Relaxed structures: Fm-3m Co2MnSn(100) on Fm-3m LaSe(100)

1 cell of Co2MnSn(100) on 1 of LaSe(100), with [01-1] along [011]; the film is strained by +2.5% and +2.5% in the plane and −2.7% along its normal. The learned potential PET-MAD placed the film on the substrate, for up to three pairs of terminations. DFT then relaxed up to 6 Å on each side of the interface, with the rest of the substrate held and the rest of the film rigid, and the same atoms of each slab alone.

The interface (8 Co, 4 La, 4 Mn, 4 Se and 4 Sn atoms), relaxed in r2SCAN+rVV10:
24
Lattice="4.3016 0 0 0 4.3016 0 0 0 35.84" pbc="T T F"
Se 4.301 0.008 7.08
La 2.149 2.159 7.373
La 4.301 0.003 10.23
Se 2.15 2.154 10.274
La 2.151 2.186 13.247
Se 0 0.033 13.373
Se 2.151 2.184 16.184
La 4.301 4.295 16.711
Co 2.15 2.365 18.609
Co 4.299 0.328 18.819
Sn 2.149 0.228 20.075
Mn 4.3 2.425 20.092
Co 4.3 0.255 21.525
Co 2.149 2.389 21.537
Mn 2.149 0.243 22.978
Sn 4.3 2.401 22.998
Co 4.3 0.248 24.442
Co 2.149 2.399 24.442
Sn 2.149 0.248 25.886
Mn 4.3 2.399 25.886
Co 4.3 0.248 27.329
Co 2.149 2.399 27.329
Mn 2.149 0.248 28.772
Sn 4.3 2.399 28.772

The strained slab of Fm-3m Co2MnSn(100) alone (8 Co, 4 Mn and 4 Sn atoms), relaxed in r2SCAN+rVV10:
16
Lattice="4.3016 0 0 0 4.3016 0 0 0 24" pbc="T T F"
Co 0.02 0.769 6.843
Co 2.171 2.919 6.843
Sn 2.171 0.768 8.355
Mn 0.02 2.92 8.401
Co 0.02 0.769 9.829
Co 2.171 2.919 9.829
Mn 2.171 0.768 11.264
Sn 0.02 2.92 11.279
Co 0.02 0.769 12.722
Co 2.171 2.919 12.722
Sn 2.171 0.769 14.165
Mn 0.02 2.919 14.165
Co 0.02 0.769 15.608
Co 2.171 2.919 15.608
Mn 2.171 0.769 17.051
Sn 0.02 2.919 17.051

The interface (8 Co, 4 La, 4 Mn, 4 Se and 4 Sn atoms), relaxed in r2SCAN+rVV10:
24
Lattice="4.3016 0 0 0 4.3016 0 0 0 35.84" pbc="T T F"
Se 4.301 0.008 6.688
La 2.149 2.159 6.981
La 4.301 0.003 9.838
Se 2.15 2.154 9.883
La 2.154 2.148 12.84
Se 0.004 4.299 13.021
Se 2.158 2.147 15.801
La 0.008 4.298 16.3
Sn 2.166 4.3 18.957
Mn 0.016 2.151 19.132
Co 0.017 0 20.453
Co 2.166 2.149 20.478
Mn 2.167 4.301 21.928
Sn 0.016 2.151 21.988
Co 0.017 0 23.404
Co 2.167 2.15 23.404
Mn 0.017 2.15 24.861
Sn 2.168 4.301 24.861
Co 2.168 2.15 26.304
Co 0.017 4.301 26.304
Sn 0.017 2.15 27.747
Mn 2.168 4.301 27.747
Co 2.168 2.15 29.19
Co 0.017 4.301 29.19

The strained slab of Fm-3m Co2MnSn(100) alone (8 Co, 4 Mn and 4 Sn atoms), relaxed in r2SCAN+rVV10:
16
Lattice="4.3016 0 0 0 4.3016 0 0 0 24" pbc="T T F"
Sn 2.172 0 6.86
Mn 0.022 2.151 6.967
Co 0.022 0 8.328
Co 2.173 2.151 8.328
Mn 2.173 0 9.815
Sn 0.022 2.151 9.84
Co 0.022 0 11.267
Co 2.173 2.151 11.267
Sn 2.173 0 12.722
Mn 0.022 2.151 12.722
Co 0.022 0 14.165
Co 2.173 2.151 14.165
Mn 2.173 0 15.608
Sn 0.022 2.151 15.608
Co 0.022 0 17.051
Co 2.173 2.151 17.051
